Relaxed structures from a DFT study of Si on C's site near the interface of SiO2 on the polar faces of 4H-SiC

They can include metastable forms and reference structures, such as a clean host or a free molecule. Learned potentials proposed many of the starting structures, and made any amorphous part.

A periodic cell (C181H16O126Si241), relaxed in HSE06:
564
Lattice="10.6704 11.089 0 -11.524 11.089 0 -0.8096 0.6209 25.9901" pbc="T T T"
C 4.103 4.6 0.396
C 3.181 7.679 0.534
C 3.632 15.728 0.51
C 0.947 5.288 0.594
C -7.931 7.631 0.634
C -6.579 12.724 0.642
C -4.944 6.867 0.709
C 6.155 6.868 0.685
C -2.821 9.032 0.712
C 8.274 9.039 0.708
C 2.323 10.571 0.748
C -3.558 12.138 0.743
C 7.531 12.14 0.74
C 4.509 12.729 0.656
C 0.543 16.396 0.73
C 1.889 2.381 0.769
C -1.092 3.058 0.787
Si 2.743 5.85 0.806
C -1.917 6.071 0.805
C 0.184 8.296 0.809
C -5.788 9.817 0.785
C 5.308 9.829 0.783
C -8.778 10.567 0.768
C -0.67 11.207 0.775
C 10.424 11.212 0.777
C 1.463 13.481 0.767
C -1.505 14.143 0.798
C -4.482 14.981 0.782
C 6.603 14.985 0.79
C -2.338 17.162 0.812
C -0.244 19.386 0.813
Si -7.891 13.982 1.222
Si 3.202 13.993 1.241
Si 2.325 16.946 1.177
Si -6.223 8.088 1.339
Si 4.878 8.094 1.318
Si 1.896 8.829 1.33
Si -4.062 10.329 1.279
Si 7.035 10.336 1.279
Si -5.783 16.222 1.277
Si 5.307 16.223 1.302
Si -3.67 18.416 1.349
Si 0.608 3.583 1.376
Si -2.363 4.325 1.4
Si -0.219 6.583 1.417
Si -3.249 7.325 1.359
Si -1.115 9.505 1.388
Si -7.058 11.043 1.363
Si 4.035 11.051 1.366
Si -10.065 11.753 1.395
Si 1.036 11.762 1.381
Si -4.923 13.268 1.36
Si 6.168 13.271 1.364
Si 0.183 14.675 1.395
Si -2.778 15.412 1.399
Si -0.652 17.681 1.443
Si 1.468 19.914 1.351
Si -1.543 20.597 1.384
Si -1.888 12.458 1.508
Si 9.201 12.461 1.502
Si 2.738 5.841 3.018
C 2.324 16.935 3.129
C -3.255 7.329 3.238
C -6.228 8.068 3.221
C 4.925 8.13 3.213
C 1.885 8.885 3.23
C -4.065 10.315 3.197
C 7.045 10.333 3.194
C -7.052 11.01 3.242
C 4.034 11.047 3.246
C -4.926 13.241 3.245
C 6.164 13.246 3.246
C -7.879 13.917 3.164
C 3.196 13.994 3.167
C -5.725 16.186 3.192
C 5.297 16.202 3.201
C -3.641 18.415 3.234
C 1.477 19.895 3.238
C 0.564 3.561 3.264
C -2.369 4.361 3.271
C -0.3 6.59 3.284
C -1.106 9.532 3.268
C -10.057 11.75 3.272
C 1.037 11.792 3.26
C -1.92 12.483 3.341
C 9.157 12.468 3.336
C 0.2 14.71 3.27
C -2.758 15.442 3.268
C -0.644 17.667 3.295
C -1.525 20.615 3.265
Si -4.523 8.578 3.84
Si 6.618 8.607 3.834
Si 4.882 14.481 3.848
Si 1.919 15.22 3.825
Si 4.019 17.43 3.827
Si 0.178 1.868 3.925
Si 2.288 3.911 3.906
Si -0.662 4.846 3.901
Si -3.668 5.599 3.859
Si 4.653 6.407 3.896
Si 1.335 7.232 3.931
Si -1.565 7.817 3.888
Si -7.491 9.296 3.869
Si 3.607 9.32 3.872
Si 0.606 10.078 3.88
Si -2.377 10.759 3.904
Si 8.724 10.754 3.903
Si -5.352 11.517 3.865
Si 5.744 11.525 3.865
Si -8.323 12.226 3.859
Si 2.757 12.279 3.859
Si -0.218 13.004 3.925
Si -3.221 13.726 3.895
Si 7.866 13.725 3.896
Si -6.209 14.475 3.852
Si -1.064 15.939 3.897
Si -4.043 16.675 3.853
Si 1.072 18.163 3.855
Si -1.938 18.898 3.89
Si 0.19 21.111 3.886
C -3.658 5.599 5.75
C -4.514 8.57 5.739
C 6.595 8.574 5.737
C 4.885 14.473 5.748
C 1.919 15.218 5.736
C -4.073 16.686 5.747
C 4.026 17.434 5.731
C 1.068 18.164 5.749
C 0.194 1.892 5.8
C 2.333 4.088 5.787
C -0.653 4.853 5.781
C 4.488 6.358 5.774
C 1.463 7.105 5.797
C -1.525 7.814 5.773
C -7.491 9.303 5.763
C 3.605 9.305 5.768
C 0.617 10.044 5.777
C -2.377 10.76 5.783
C 8.723 10.757 5.783
C -5.356 11.509 5.757
C 5.742 11.509 5.757
C -8.338 12.254 5.763
C 2.756 12.267 5.762
C -0.227 12.995 5.798
C -3.228 13.725 5.774
C 7.868 13.724 5.775
C -6.214 14.475 5.754
C -1.077 15.943 5.774
C -1.938 18.9 5.772
C 0.193 21.117 5.779
Si 0.627 3.618 6.406
Si -2.372 4.364 6.377
Si 2.76 5.847 6.361
Si -0.236 6.586 6.394
Si -3.241 7.332 6.366
Si -6.215 8.068 6.374
Si 4.895 8.083 6.393
Si 1.902 8.82 6.413
Si -1.091 9.538 6.4
Si -4.085 10.281 6.399
Si 7.016 10.283 6.4
Si -7.059 11.022 6.395
Si 4.036 11.031 6.393
Si -10.043 11.755 6.406
Si 1.054 11.768 6.407
Si -1.946 12.489 6.388
Si 9.147 12.484 6.392
Si -4.939 13.229 6.38
Si 6.157 13.229 6.38
Si -7.906 13.966 6.412
Si 3.187 13.985 6.389
Si 0.216 14.723 6.384
Si -2.791 15.452 6.376
Si -5.779 16.199 6.382
Si 5.301 16.202 6.363
Si 2.336 16.935 6.385
Si -0.641 17.671 6.372
Si -3.657 18.42 6.362
Si 1.48 19.887 6.392
Si -1.514 20.622 6.401
C -3.239 7.336 8.241
C 5.298 16.204 8.245
C -0.638 17.675 8.247
C -3.662 18.425 8.238
C 0.637 3.627 8.275
C -2.369 4.36 8.254
C 2.759 5.845 8.27
C -0.221 6.584 8.262
C -6.212 8.066 8.267
C 4.889 8.074 8.279
C -9.19 8.799 8.281
C 1.907 8.809 8.294
C -1.087 9.539 8.284
C -4.084 10.282 8.289
C 7.014 10.284 8.291
C -7.061 11.021 8.29
C 4.034 11.026 8.29
C -10.045 11.761 8.294
C 1.053 11.765 8.296
C -1.946 12.483 8.259
C 9.148 12.482 8.262
C -4.942 13.216 8.263
C 6.153 13.218 8.262
C -7.906 13.97 8.301
C 3.187 13.978 8.287
C 0.22 14.721 8.26
C -2.791 15.448 8.253
C -5.791 16.2 8.257
C 2.332 16.934 8.281
C -1.513 20.627 8.284
Si -1.941 6.117 8.833
Si -4.529 14.945 8.842
Si 6.563 14.949 8.837
Si -2.361 17.207 8.825
Si -1.062 3.106 8.858
Si 1.052 5.349 8.913
Si -4.935 6.834 8.891
Si -7.909 7.568 8.918
Si 3.189 7.569 8.917
Si 0.196 8.305 8.907
Si -2.801 9.048 8.905
Si -5.788 9.785 8.924
Si 5.309 9.792 8.93
Si -8.765 10.524 8.917
Si 2.333 10.531 8.924
Si -11.762 11.269 8.91
Si -0.664 11.27 8.909
Si -3.648 12.009 8.918
Si 7.446 12.01 8.92
Si -6.637 12.739 8.949
Si 4.456 12.745 8.942
Si -9.614 13.49 8.932
Si 1.484 13.495 8.927
Si -1.481 14.197 8.85
Si -7.49 15.7 8.918
Si 3.606 15.7 8.919
Si 0.626 16.439 8.912
Si -5.358 17.924 8.894
Si -0.229 19.393 8.902
Si -3.228 20.138 8.904
C -1.047 3.093 10.715
C -1.938 6.121 10.677
C -1.47 14.183 10.709
C -4.539 14.935 10.689
C 6.555 14.938 10.686
C -2.361 17.211 10.671
C 1.052 5.344 10.82
C -4.933 6.831 10.785
C -7.904 7.569 10.821
C 3.193 7.569 10.821
C 0.193 8.297 10.794
C -2.802 9.046 10.797
C -5.788 9.784 10.826
C 5.309 9.788 10.83
C -8.769 10.526 10.804
C 2.328 10.528 10.808
C -11.766 11.276 10.8
C -0.668 11.276 10.799
C -3.645 12.012 10.826
C 7.451 12.014 10.828
C -9.616 13.499 10.833
C 1.482 13.501 10.831
C -7.486 15.7 10.823
C 3.611 15.7 10.823
C 0.625 16.433 10.819
C -5.357 17.921 10.787
C -0.233 19.386 10.79
C -3.229 20.136 10.797
C -6.642 12.738 10.873
C 4.453 12.742 10.869
Si -2.368 4.355 11.095
Si -2.79 15.444 11.092
Si -5.327 5.094 11.388
Si -0.259 6.562 11.397
Si -3.217 7.3 11.389
Si -9.201 8.8 11.417
Si 1.897 8.801 11.418
Si -1.084 9.544 11.396
Si -4.077 10.281 11.44
Si 7.02 10.282 11.442
Si -10.053 11.765 11.409
Si 1.045 11.768 11.409
Si -5.752 16.182 11.388
Si -0.685 17.652 11.396
Si -3.641 18.389 11.388
Si -1.511 20.633 11.395
Si -1.512 1.426 11.457
Si 0.602 3.622 11.458
Si 2.764 5.845 11.453
Si -6.197 8.061 11.464
Si 4.901 8.062 11.464
Si -7.075 10.998 11.482
Si 4.022 11.001 11.483
Si -1.936 12.516 11.454
Si -4.917 13.253 11.454
Si 6.178 13.255 11.452
Si -7.922 13.991 11.501
Si 3.174 13.993 11.501
Si 0.177 14.713 11.457
Si 2.337 16.934 11.453
C -2.36 4.337 12.817
C -2.784 15.427 12.814
C -5.28 5.081 13.267
C -0.286 6.531 13.295
C -3.197 7.269 13.281
C -9.22 8.796 13.29
C 1.877 8.796 13.291
C -1.082 9.558 13.263
C -4.078 10.28 13.327
C 7.02 10.28 13.328
C -10.049 11.766 13.264
C 1.048 11.768 13.264
C -5.706 16.17 13.267
C -0.713 17.62 13.294
C -3.623 18.357 13.281
C -1.508 20.647 13.262
C -1.515 1.452 13.431
C 0.562 3.626 13.408
C 2.784 5.859 13.355
C -6.179 8.055 13.404
C 4.919 8.055 13.404
C -7.079 10.979 13.402
C 4.019 10.981 13.403
C -1.942 12.542 13.429
C -4.902 13.267 13.383
C 6.193 13.267 13.382
C 0.136 14.716 13.408
C 2.357 16.948 13.356
C -7.942 14.011 13.46
C 3.155 14.012 13.461
Si -0.905 4.792 13.843
Si -3.46 5.436 13.791
Si -1.502 7.814 13.842
Si -1.331 15.882 13.842
Si -3.886 16.525 13.789
Si -1.928 18.903 13.842
Si -2.743 2.881 13.875
Si -6.543 6.298 13.919
Si 4.555 6.297 13.919
Si 1.42 7.071 13.892
Si -10.48 10.045 13.881
Si 0.617 10.046 13.881
Si -2.369 10.775 13.928
Si 8.729 10.774 13.929
Si -3.168 13.971 13.873
Si 0.993 18.161 13.891
Si 0.224 1.873 13.992
Si 2.245 4.196 14.036
Si -4.434 8.526 13.958
Si 6.664 8.526 13.958
Si -7.544 9.214 14.031
Si 3.554 9.215 14.031
Si -5.356 11.518 13.963
Si 5.742 11.519 13.965
Si -8.364 12.236 13.96
Si 2.733 12.237 13.96
Si -0.203 12.963 13.991
Si -6.176 14.504 13.959
Si 4.921 14.504 13.959
Si 1.818 15.286 14.039
C -2.378 4.407 15.132
C -2.804 15.496 15.13
H 1.26 7.142 15.339
H 0.832 18.232 15.338
O -6.306 6.161 15.547
O 4.791 6.16 15.547
O -1.557 7.942 15.471
O -10.429 10.212 15.525
O 0.669 10.214 15.525
O -1.984 19.031 15.472
O -4.105 8.559 15.587
O 6.993 8.559 15.587
O -7.777 8.937 15.646
O 3.323 8.936 15.647
O -2.363 10.51 15.557
O 8.735 10.51 15.558
O -5.466 11.53 15.579
O 5.632 11.53 15.58
O -8.574 12.116 15.59
O 2.524 12.118 15.589
O -6.015 14.717 15.588
O 5.082 14.718 15.589
O 0.426 1.655 15.651
O 1.99 4.485 15.65
O 0 12.746 15.651
O 1.561 15.572 15.655
Si -2.61 9 16.121
Si -3.036 20.088 16.122
H -2.395 4.448 16.217
Si -9.997 11.63 16.215
Si 1.101 11.632 16.214
H -2.822 15.537 16.215
Si -6.345 16.001 16.515
Si 4.754 16.002 16.516
H -0.705 1.76 17.081
Si 2.394 5.134 17.086
O 2.436 6.748 17.085
Si -8.026 8.241 17.105
Si 3.073 8.242 17.106
Si -5.305 11.831 17.142
Si 5.787 11.835 17.143
H -1.128 12.852 17.078
Si 1.967 16.222 17.09
O 2.008 17.837 17.082
O -4.076 12.858 17.318
O 7.017 12.861 17.32
O -7.652 15.659 17.399
O 3.447 15.66 17.4
O -4.833 5.274 17.651
O -2.346 8.938 17.688
O -6.637 12.537 17.748
O 4.455 12.548 17.743
O -5.262 16.36 17.652
O -2.775 20.029 17.689
O -6.566 8.178 17.78
O 4.53 8.182 17.787
O -9.877 11.486 17.815
O 1.223 11.491 17.814
O -1.086 1.542 17.941
O -5.027 10.397 17.852
O 6.061 10.403 17.859
O -1.508 12.635 17.938
O -9.018 9.091 18.059
O 2.08 9.094 18.058
O 1.495 4.58 18.309
O 1.076 15.677 18.324
Si -2.919 13.241 18.377
Si 8.175 13.241 18.379
O -2.389 3.774 18.505
O -2.817 14.862 18.504
Si -5.524 9.061 18.624
Si 5.571 9.066 18.633
O -2.152 6.473 18.711
O -2.588 17.56 18.699
Si -2.712 7.98 18.93
Si -9.625 10.312 18.932
Si 1.475 10.316 18.93
Si -3.141 19.068 18.929
O -4.323 8.064 19.034
O -4.75 19.159 19.04
Si -6.98 13.297 19.141
Si 4.117 13.303 19.139
Si -5.227 5.034 19.245
Si -5.656 16.118 19.246
O -8.541 13.686 19.259
O 2.557 13.693 19.27
O -6.053 14.566 19.412
O 5.046 14.571 19.411
Si -2.409 5.065 19.483
Si -2.839 16.155 19.478
Si 1.875 3.7 19.629
O 0.064 10.013 19.642
Si 1.453 14.797 19.646
O -0.364 21.101 19.649
H -6.274 5.934 19.72
H -6.704 17.016 19.72
O -3.349 12.54 19.77
O 7.742 12.543 19.773
O -6.246 9.551 19.966
O 4.852 9.552 19.979
O -3.884 5.222 20.129
O -4.312 16.308 20.128
O 0.522 2.995 20.168
O -8.594 10.649 20.157
O 2.505 10.655 20.155
O 0.097 14.094 20.182
O -2.056 8.591 20.258
O -6.581 12.247 20.292
O 4.523 12.25 20.283
O -2.473 19.664 20.258
O -1.32 4.836 20.646
O -1.745 15.936 20.639
Si -7.044 10.753 20.661
Si 4.053 10.761 20.663
O 2.425 4.65 20.849
Si -1.006 9.684 20.804
Si -1.436 20.765 20.809
O 2.005 15.739 20.872
Si -0.514 3.579 21.279
O -1.843 10.973 21.303
O 9.234 10.958 21.301
Si -2.848 12.245 21.27
Si 8.242 12.241 21.272
Si -0.946 14.683 21.284
O -1.549 2.439 21.727
O -1.986 13.544 21.727
O 1.034 6.67 21.767
O 0.634 17.78 21.765
O -0.232 9.007 22.055
O -0.663 20.097 22.066
Si 1.654 5.223 22.159
O -6.564 10.645 22.205
O 4.526 10.669 22.21
O -4.172 12.008 22.191
O 6.918 12.024 22.199
Si 1.227 16.325 22.174
O 0.418 4.191 22.474
O -0.018 15.301 22.481
Si 0.18 7.624 22.754
Si -0.225 18.72 22.762
Si -5.463 11.496 23.05
Si 5.621 11.526 23.058
O -1.171 6.815 23.195
O -1.545 17.879 23.221
O 2.567 5.459 23.474
O 2.104 16.564 23.512
O -6.302 12.601 23.838
O 4.776 12.647 23.828
O 1.16 7.922 24.022
O 0.727 19.01 24.045
O -2.375 4.459 24.088
O -2.692 15.554 24.126
O 3.955 8.218 24.227
O -7.309 14.76 24.156
O 3.736 14.804 24.247
O -1.362 2.052 24.337
O -6.03 6.013 24.316
O -7.163 8.208 24.286
O -4.424 8.25 24.296
O -8.73 10.131 24.344
O 2.375 10.175 24.254
O -4.91 10.645 24.291
O 6.168 10.664 24.297
O -11.099 11.288 24.347
O -0.002 11.272 24.34
O -1.779 13.121 24.332
O -6.415 17.107 24.259
O -4.831 19.354 24.289
Si -1.605 5.873 24.431
O -2.372 10.368 24.361
O -8.892 12.693 24.383
O 2.189 12.722 24.384
O -2.808 21.486 24.356
Si -7.77 16.225 24.535
Si -1.93 16.968 24.49
Si 3.257 16.268 24.615
Si 2.46 8.63 24.696
Si -7.421 13.286 24.743
Si -5.785 7.528 24.834
Si 5.325 7.534 24.799
Si -8.66 8.577 24.776
Si -3.771 9.668 24.848
Si 7.32 9.691 24.844
Si 3.659 13.306 24.76
Si -9.599 11.344 24.917
Si 1.5 11.356 24.894
Si -1.467 11.634 24.904
Si 9.629 11.654 24.905
Si -2.338 3.135 25.056
Si -2.729 14.215 25.067
O -0.217 5.57 25.226
O -0.523 16.76 25.311
O -2.591 6.769 25.357
O -4.081 13.24 25.358
O 6.992 13.241 25.354
O -2.966 17.856 25.371
H 0.992 3.007 25.665
H -0.65 8.878 25.704
H -6.622 10.445 25.682
H 4.473 10.474 25.681
H 0.573 14.118 25.663
H -5.25 15.577 25.679
H 5.821 15.592 25.686
H -1.074 19.962 25.709
